Relaxed structures: amorphous Pb19Te81 oxide

A learned potential made each cell by melting and quenching, and DFT then relaxed it at 0 K.

A cell of the glass, with its volume free (O65Pb7Te29), relaxed in r2SCAN+rVV10:
101
Lattice="11.8688 0 0 0 11.8688 0 0 0 11.8688" pbc="T T T"
Te 9.419 9.472 0.281
O 0.116 5.109 0.43
O 10.873 10.823 0.404
O 5.128 2.304 0.618
Pb 5.455 8.562 0.58
O 1.439 11.646 0.807
Te 10.325 4.285 0.934
Te 7.606 1.258 1.241
Te 11.449 0.532 1.287
Te 2.437 5.654 1.25
Te 3.504 1.746 1.435
O 6.949 6.618 1.483
O 4.176 6.351 1.613
O 7.892 3.021 1.68
O 9.375 0.73 1.829
O 9.766 5.793 2.014
O 4.235 0.203 2.123
O 6.366 10.139 2.109
O 11.051 3.278 2.326
Te 1.777 8.888 2.34
O 1.54 6.936 2.481
Te 6.052 5.656 2.782
O 0.048 9.33 2.822
O 4.04 3.03 2.961
O 6.96 0.794 3.191
Te 5.742 11.205 3.48
O 1.802 1.751 3.629
O 8.99 7.953 3.656
Pb 9.504 2.398 3.836
O 5.671 7.202 3.808
O 2.72 9.101 3.916
O 1.946 4.624 3.973
O 7.717 5.343 3.95
Te 9.402 6.201 3.966
Pb 10.05 10.095 3.996
O 11.083 0.679 4.205
Te 3.125 3.241 4.62
Te 0.963 0.659 4.922
O 7.137 10.536 4.86
O 4.539 4.697 4.999
Te 4.1 7.45 5.121
Te 0.868 5.779 5.261
O 11.434 4.399 5.514
O 4.998 9.068 5.462
O 11.538 9.675 5.692
Te 7.2 8.845 5.801
O 3.37 0.546 5.974
O 5.333 2.529 6.096
O 0.841 2.043 6.185
O 9.897 2.395 6.281
O 8.907 6.673 6.353
O 8.911 9.691 6.427
O 2.151 5.224 6.511
O 5.129 6.651 6.603
Te 5.464 4.58 6.725
O 2.728 8.106 6.693
Pb 8.466 0.547 6.806
Te 5.009 0.79 6.79
Te 2.379 9.98 6.832
O 0.147 6.557 7.127
Te 11.266 3.239 7.159
Te 10.864 9.615 7.421
O 6.542 9.135 7.597
O 10.544 11.483 7.714
O 9.787 4.552 7.926
O 4.147 4.392 7.983
Te 9.639 6.42 8.042
O 0.908 9.789 8.072
O 7.439 2.202 8.226
O 3.62 10.211 8.201
Te 1.612 6.182 8.383
O 4.483 1.206 8.527
Pb 4.644 8.171 8.749
O 7.51 11.482 8.719
O 1.081 4.546 9.021
O 10.069 2.098 9.073
O 7.91 6.333 9.062
O 0.777 1.125 9.2
Pb 2.782 2.873 9.32
Te 7.7 9.72 9.284
O 0.293 7.123 9.619
Te 8.229 2.988 9.685
Te 10.999 0.597 9.773
O 5.995 9.656 10.083
O 6.15 3.334 10.209
Pb 5.762 0.502 10.312
O 5.849 6.148 10.722
O 10.448 8.799 10.751
O 8.19 1.622 10.987
O 10.035 6.108 10.964
Te 7.799 6.21 11.031
Te 2.271 11.108 10.983
O 3.365 0.772 11.133
O 8.364 10.618 11.108
O 3.615 4.281 11.21
O 7.828 8.059 11.333
Te 11.667 7.03 11.423
O 11.293 1.603 11.601
O 2.067 6.743 11.647
O 3.471 9.858 11.575
Te 5.411 4.284 11.668

A cell of the glass, with its volume free (O65Pb7Te29), relaxed in r2SCAN+rVV10:
101
Lattice="11.8634 0 0 0 11.8634 0 0 0 11.8634" pbc="T T T"
O 3.158 11.582 0.354
O 1.327 2.474 0.518
O 4.691 2.114 0.694
O 8.894 4.702 0.703
O 5.678 5.541 0.763
O 7.051 8.209 0.867
O 8.773 11.554 0.936
Pb 2.87 4.228 1.148
O 10.132 7.323 1.337
O 10.595 2.352 1.57
Te 9.62 9.064 1.685
Te 2.367 10.227 1.69
O 2.365 6.4 1.863
Te 6.957 6.615 1.877
O 3.995 9.324 1.865
Pb 8.375 1.611 2.017
Pb 10.629 5.198 2.51
O 11.259 9.678 2.599
O 5.634 0.387 2.712
Te 4.187 1.526 2.961
O 5.562 7.01 3.047
Pb 5.926 9.948 3.15
O 2.539 11.415 3.119
O 1.672 8.672 3.227
O 1.197 3.875 3.343
Te 2.949 7.261 3.399
O 5.08 3.093 3.504
O 8.134 7.93 3.551
Te 0.148 1.902 3.676
O 8.571 0.224 3.95
O 10.524 2.906 4.163
O 9.138 5.458 4.35
O 10.895 7.466 4.324
Te 11.635 9.185 4.433
Te 6.169 4.906 4.534
O 1.827 6.277 4.609
O 11.309 0.247 4.683
O 4.36 9.807 4.804
O 4.117 0.882 4.918
O 9.855 9.815 4.929
Te 1.836 4.289 5.121
Te 8.862 7.172 5.093
O 1.224 2.213 5.261
Te 6.816 1.51 5.39
O 4.587 5.288 5.418
Te 3.221 11.131 5.46
Te 9.604 11.71 5.493
O 7.008 6.331 5.647
O 6.678 3.593 5.863
O 0.257 4.766 6.016
O 6.935 11.345 6.041
O 8.502 1.776 6.129
Pb 9.896 3.869 6.263
Pb 5.092 7.608 6.434
O 5.884 1.457 7.133
O 11.031 2.02 7.179
O 4.027 11.119 7.174
O 11.817 8.593 7.262
Te 0.791 1.261 7.487
O 2.187 2.888 7.57
O 6.735 8.982 7.649
Pb 5.028 3.777 7.667
O 10.326 6.16 7.67
Te 0.269 6.284 7.801
Te 6.225 11.496 7.817
O 11.316 11.287 7.866
O 5.418 6.122 8.249
O 3.377 7.964 8.418
O 9.258 9.369 8.378
O 2.978 5.203 8.544
O 7.812 0.365 8.699
Te 11.137 9.613 8.668
O 0.314 4.538 8.861
Te 8.527 2.215 9.127
Te 7.668 8.278 9.089
Te 1.881 3.61 9.328
O 0.812 1.777 9.365
Te 2.786 9.486 9.377
O 6.814 2.904 9.529
Te 4.161 6.318 9.653
O 0.217 7.164 9.692
O 9.533 3.938 9.906
O 4.445 10.269 9.903
O 5.838 7.985 10.102
O 4.791 4.386 10.38
O 7.447 9.793 10.367
O 7.372 5.526 10.503
O 8.925 1.538 10.88
Te 9.415 5.489 10.942
O 2.47 8.609 10.97
O 2.111 5.539 11.137
Te 9.628 11.418 11.148
Te 4.381 0.801 11.268
Te 5.759 9.5 11.334
Te 6.408 4.16 11.374
Te 0.752 6.781 11.498
O 5.961 11.665 11.49
O 11.325 0.341 11.687
Te 11.454 2.316 11.747
O 11.408 5.277 11.716
O 10.329 9.63 11.85

A cell of the glass, with its volume free (O65Pb7Te29), relaxed in r2SCAN+rVV10:
101
Lattice="11.9885 0 0 0 11.9885 0 0 0 11.9885" pbc="T T T"
O 3.498 10.207 0.072
O 4.666 7.905 0.436
O 7.535 9.556 0.397
O 10.602 0.418 0.611
Te 8.341 5.267 0.619
Te 4.995 6.088 0.629
O 10.182 5.709 0.75
O 10.94 3.142 0.902
Pb 7.952 11.815 0.891
O 3.356 5.181 0.999
O 1.125 8.897 1.03
Te 0.044 4.755 1.066
O 5.574 11.627 1.136
O 3.728 1.901 1.196
Te 0.134 1.663 1.487
O 1.348 3.327 1.505
Te 1.761 10.585 1.56
Te 5.413 2.134 1.922
O 8.079 4.217 2.139
Pb 11.026 8.96 2.166
Pb 5.414 9.535 2.519
O 4.75 6.446 2.696
O 0.203 10.705 2.727
O 5.103 3.796 2.864
O 2.927 9.689 2.906
O 7.629 10.93 3.119
O 11.39 1.797 3.187
Te 3.65 5.01 3.33
O 8.112 1.741 3.429
O 5.002 1.083 3.528
Te 9.195 3.235 3.72
O 2.325 0.151 4.094
Te 8.625 11.703 4.482
O 2.911 2.764 4.696
O 9.488 9.823 4.848
Te 2.383 10.133 4.837
Te 3.734 1.088 4.935
O 4.256 10.639 4.941
O 8.132 4.126 5.001
O 6.013 8.646 4.973
O 4.294 5.229 5.088
O 1.332 6.072 5.181
O 11.073 7.73 5.293
Te 11.847 1.813 5.416
O 9.991 2.197 5.393
Te 11.514 5.859 5.401
Te 6.544 6.638 5.429
O 0.359 3.585 5.594
O 7.319 11.775 5.834
O 3.218 8.553 5.852
Te 6.618 3.201 6.152
O 8.166 7.036 6.253
Pb 2.672 4.295 6.451
Te 9.974 9.074 6.502
Te 4.952 9.216 6.474
O 6.461 5.011 6.741
O 2.4 11.275 6.7
O 11.751 9.788 6.842
O 5.424 7.28 6.908
O 4.805 3.017 7.266
O 11.44 5.949 7.337
O 11.713 1.525 7.401
O 9.527 11.005 7.357
O 7.656 2.738 7.594
O 7.117 9.547 7.605
Te 0.804 8.337 7.899
O 2.636 1.631 7.964
Te 7.755 11.235 7.976
Te 4.507 1.323 8.181
Pb 8.441 5.606 8.201
Te 1.796 11.685 8.426
O 10.45 3.759 8.645
Te 10.326 1.909 8.665
Te 4.82 6.251 8.914
O 1.793 9.608 8.862
Te 0.109 5.131 9.117
O 11.215 8.68 9.106
O 4.352 8.03 9.182
O 1.178 6.795 9.267
O 3.487 11.609 9.255
O 6.595 6.214 9.493
O 4.748 2.146 9.848
O 10.601 6.036 9.798
O 8.36 10.486 9.828
O 11.455 1.566 10.113
O 5.776 10.631 10.441
Te 6.666 3.014 10.458
O 8.94 7.796 10.577
Te 7.208 9.155 10.599
O 4.186 5.744 10.716
Te 10.784 7.843 10.807
O 7.226 1.344 10.957
Pb 2.802 8.206 10.992
Te 11.064 11.467 10.984
O 8.39 3.932 11.297
O 0.63 4.88 11.288
O 0.888 11.335 11.316
Pb 3.041 3.416 11.508
Te 4.57 11.64 11.481
O 10.592 9.701 11.832
O 5.626 3.488 11.976

A cell of the glass, with its volume free (O64Pb6Te29), relaxed in r2SCAN+rVV10:
99
Lattice="11.7419 0 0 0 11.7419 0 0 0 11.7419" pbc="T T T"
O 0.288 3.423 0.057
O 8.804 8.071 0.151
O 11.699 6.376 0.35
O 3.897 11.232 0.663
O 11.158 9.189 0.831
O 8.774 10.7 0.78
O 2.005 1.492 1.01
Te 0.957 7.811 1.012
O 4.558 8.396 1.096
O 2.685 6.314 1.228
Te 9.518 1.929 1.539
O 4.797 4.804 1.612
Te 9.44 9.194 1.634
Te 5.563 9.827 1.765
O 9.475 3.747 1.993
Te 6.382 3.921 2.118
O 1.664 10.445 2.064
Te 2.938 0.054 2.257
O 4.807 1.531 2.378
O 7.264 5.581 2.535
Te 4.018 6.582 2.491
O 8.19 1.358 2.719
Te 1.923 3.969 2.729
O 6.8 8.719 2.782
O 0.443 5.074 3.035
O 4.456 10.42 3.172
O 10.215 11.159 3.176
Te 9.247 5.444 3.342
O 11.483 7.682 3.46
O 3.128 5.166 3.66
O 2.818 7.811 3.699
O 5.718 3.471 3.903
Te 5.68 1.519 4.054
Pb 0.454 10.052 4.12
O 1.771 2.903 4.246
O 8.64 7.262 4.185
Te 9.005 0.013 4.485
O 8.316 4.306 4.509
Te 6.845 7.64 4.536
Te 0.442 6.434 4.652
O 10.539 5.523 5.029
O 9.886 1.563 5.068
O 6.884 9.458 5.238
O 4.329 1.604 5.324
Te 3.67 8.342 5.389
O 1.126 0.378 5.547
O 2.442 9.685 5.747
O 9.921 10.489 5.747
O 7.292 2.363 6.01
Te 0.677 2.11 6.108
Pb 3.448 4.284 6.078
O 5.594 5.372 6.131
Te 8.876 3.306 6.238
O 11.545 7.707 6.302
O 2.973 6.961 6.401
O 7.374 7.381 6.542
O 6.072 11.452 6.762
O 2.219 2.267 7.129
O 1.228 5.055 7.104
Pb 2.958 11.599 7.05
Te 6.728 9.773 7.174
O 8.03 4.757 7.401
Te 10.169 7.011 7.382
Pb 5.671 1.804 7.51
O 5.052 9.004 7.549
Te 10.776 10.402 7.543
Te 6.539 5.94 7.589
O 11.481 1.108 7.664
O 9.703 8.78 7.995
O 8.879 2.29 8.116
O 9.385 11.419 8.233
Te 1.756 6.247 8.394
O 3.554 5.286 8.6
O 11.304 6.558 8.814
O 5.833 4.092 9.009
Te 10.363 1.644 9.112
O 11.107 3.436 9.182
O 2.279 10.343 9.168
O 11.241 10.278 9.718
O 6.653 1.626 9.858
Pb 4.364 8.885 9.949
O 1.354 5.132 10.012
O 0.861 1.014 10.227
Te 7.51 3.33 10.229
O 6.782 8.36 10.192
O 3.871 1.444 10.331
Te 4.453 4.685 10.258
O 8.056 5.812 10.315
Pb 8.325 10.202 10.285
O 5.67 10.903 10.31
O 5.115 6.384 10.562
Te 1.128 10.466 10.63
Te 11.32 4.851 10.685
O 1.522 8.46 11.023
Te 1.889 2.312 11.05
Te 5.335 0.74 11.261
Te 7.145 6.974 11.423
O 6.182 3.842 11.48
O 8.489 2.181 11.69

A cell of the glass, with its volume free (O65Pb7Te29), relaxed in r2SCAN+rVV10:
101
Lattice="11.9103 0 0 0 11.9103 0 0 0 11.9103" pbc="T T T"
O 4.565 2.962 0.047
O 0.081 8.79 0.112
Te 6.939 9.798 0.237
Te 11.358 6.919 0.317
O 10.544 4.876 0.392
Te 6.887 5.739 0.54
O 5.625 11.097 0.636
Te 3.025 5.906 0.673
O 7.379 3.98 0.811
Pb 6.323 1.622 0.916
O 10.193 2.374 1.218
O 5.15 5.826 1.4
Te 2.521 2.095 1.538
O 2.772 7.375 1.723
O 4.029 1.026 1.91
Pb 3.644 10.634 1.866
O 7.788 6.474 2.031
Te 10.188 4.079 2.058
Pb 10.553 0.291 2.231
O 1.33 0.855 2.295
O 8.12 0.883 2.702
O 0.086 3.773 2.681
O 2.926 3.363 2.936
O 11.15 6.149 2.928
O 7.382 9.737 3.05
Pb 4.728 7.71 3.327
Te 4.87 3.986 3.391
Te 11.525 8.583 3.567
Te 0.728 5.371 3.811
O 4.155 5.601 3.967
O 0.335 10.304 3.959
O 6.875 4.555 4.076
Te 8.025 6.038 4.115
O 10.055 1.766 4.377
O 6.789 7.403 4.422
O 3.102 10.996 4.392
Te 8.288 1.196 4.521
O 0.769 7.472 4.604
O 10.098 8.548 4.774
Te 7.641 9.543 4.828
Te 1.521 11.857 4.784
O 8.593 11.292 5.047
O 4.725 3.275 5.118
O 11.732 4.812 5.348
O 5.773 10.18 5.256
O 4.381 7.783 5.743
O 2.658 1.443 5.803
Te 4.544 1.297 5.923
O 8.152 5.936 6.163
O 1.207 10.992 6.471
Pb 11.286 2.737 6.617
Pb 10.653 6.621 6.598
Te 4.401 9.786 6.558
Te 3.708 6.145 6.65
Pb 6.868 3.535 6.812
O 5.494 5.596 7.004
Te 10.995 10.914 6.974
O 9.26 1.293 7.087
O 4.403 11.701 7.253
O 4.985 2.295 7.446
O 0.931 6.798 7.588
Te 7.058 6.811 7.68
Te 1.525 8.543 7.845
O 11.534 9.219 7.798
O 10.136 4.377 7.87
O 5.509 9.391 8.029
O 6.973 0.135 8.121
O 3.224 4.698 8.085
O 9.399 10.71 8.142
O 3.506 7.355 8.218
O 11.622 0.251 8.26
O 0.943 3.173 8.372
O 8.96 7.517 8.435
O 7.488 5.19 8.571
Te 1.827 0.727 8.67
Te 8.767 0.622 8.753
O 7.982 2.751 8.941
Te 1.669 4.698 9.142
O 2.171 10.825 9.124
Te 9.139 4.146 9.445
Te 5.626 11.606 9.432
O 5.996 6.985 9.53
O 3.549 1.229 9.781
O 1.441 8.449 9.762
Te 9.657 8.486 9.889
O 10.364 2.513 9.966
Te 4.556 8.051 9.971
Te 4.458 2.885 10.095
O 1.033 0.997 10.373
O 6.038 1.31 10.374
O 10.721 6.885 10.378
O 7.114 10.569 10.359
O 2.634 3.731 10.482
Te 0.974 10.101 10.801
O 3.703 6.552 10.899
O 8.385 8.167 11.177
Te 11.534 1.995 11.372
O 10.812 0.33 11.757
O 1.076 6.045 11.842
O 5.619 8.478 11.799
O 2.491 10.248 11.809

A cell of the glass, with its volume free (O65Pb7Te29), relaxed in r2SCAN+rVV10:
101
Lattice="11.892 0 0 0 11.892 0 0 0 11.892" pbc="T T T"
Te 8.164 3.629 0.041
O 5.763 9.224 0.53
Te 0.065 2.529 0.584
O 8.305 9.897 0.83
Pb 8.862 7.132 0.904
O 2.212 11.712 1.085
O 6.823 4.211 1.234
Te 9.976 11.107 1.151
Te 3.424 1.324 1.288
O 4.883 11.716 1.29
Te 4.236 9.936 1.431
O 1.732 2.526 1.486
O 9.801 4.855 1.454
O 11.194 7.852 1.467
Te 5.187 5.809 1.672
O 11.195 0.735 2.085
O 3.644 7.002 2.224
O 6.544 6.953 2.217
O 8.787 0.232 2.271
O 10.186 9.996 2.925
O 8.805 2.74 2.96
O 5.079 9.684 3.219
Te 9.914 4.524 3.278
O 5.066 4.859 3.262
Te 11.048 8.292 3.256
O 11.2 3.088 3.408
O 11.7 5.583 3.363
Te 9.993 1.323 3.511
O 9.443 7.323 3.532
O 2.094 8.927 3.523
O 3.157 0.207 3.644
Te 6.802 10.659 3.597
Pb 6.213 2.901 3.865
Te 3.354 7.719 4.044
Te 1.314 4.648 4.087
Te 1.202 11.451 4.142
O 5.706 0.225 4.25
Pb 7.074 6.61 4.537
O 2.076 6.342 4.645
O 0.756 1.301 4.657
O 7.106 9.053 4.764
O 8.116 11.302 5.034
Te 4.051 0.178 5.402
O 4.505 3.294 5.449
O 11.653 10.744 5.437
O 7.337 4.138 5.673
O 2.299 11.099 5.712
O 0.618 4.391 5.768
Te 8.703 9.637 5.876
O 9.634 2.569 5.992
O 4.938 6.117 5.962
O 4.905 10.561 6.196
Te 10.112 6.205 6.416
O 8.578 7.336 6.536
O 3.045 8.415 6.484
O 6.935 1.641 6.565
Pb 11.871 2.199 6.659
Te 5.019 4.453 6.795
O 11.404 7.49 6.803
Te 8.143 2.991 7.037
Te 4.793 8.61 7.078
Te 0.399 10.3 7.204
O 7.692 9.895 7.414
O 3.114 4.388 7.498
Pb 1.677 6.645 7.587
O 10.361 10.18 7.652
O 0.57 0.088 7.934
Pb 6.676 0.005 8.12
O 9.94 5.403 8.105
O 4.47 7.232 8.525
O 8.626 1.062 8.682
O 0.687 4.072 8.651
O 4.515 9.709 8.736
Te 2.617 3.201 8.948
O 4.656 2.81 9.139
Te 9.821 8.841 9.135
Pb 7.279 6.173 9.299
O 11.738 9.097 9.38
O 2.184 8.312 9.612
O 0.422 6.411 9.845
Te 10.088 0.796 9.853
Te 11.331 4.744 9.935
O 10.315 2.662 10.092
Te 3.987 8.389 10.082
O 9.064 10.294 10.079
O 3.019 4.36 10.33
O 5.506 5.384 10.398
O 7.346 8.22 10.548
O 6.886 3.003 10.585
Te 5.004 3.65 10.844
O 8.454 5.276 11.04
O 10.312 8.003 10.962
Te 0.406 8.147 11.028
Te 1.912 11.454 11.002
Te 7.195 9.965 11.191
O 3.499 10.163 11.194
O 0.455 1.102 11.284
O 3.372 1.334 11.296
O 0.605 4.024 11.371
O 9.24 0.623 11.579
O 0.661 10.136 11.645
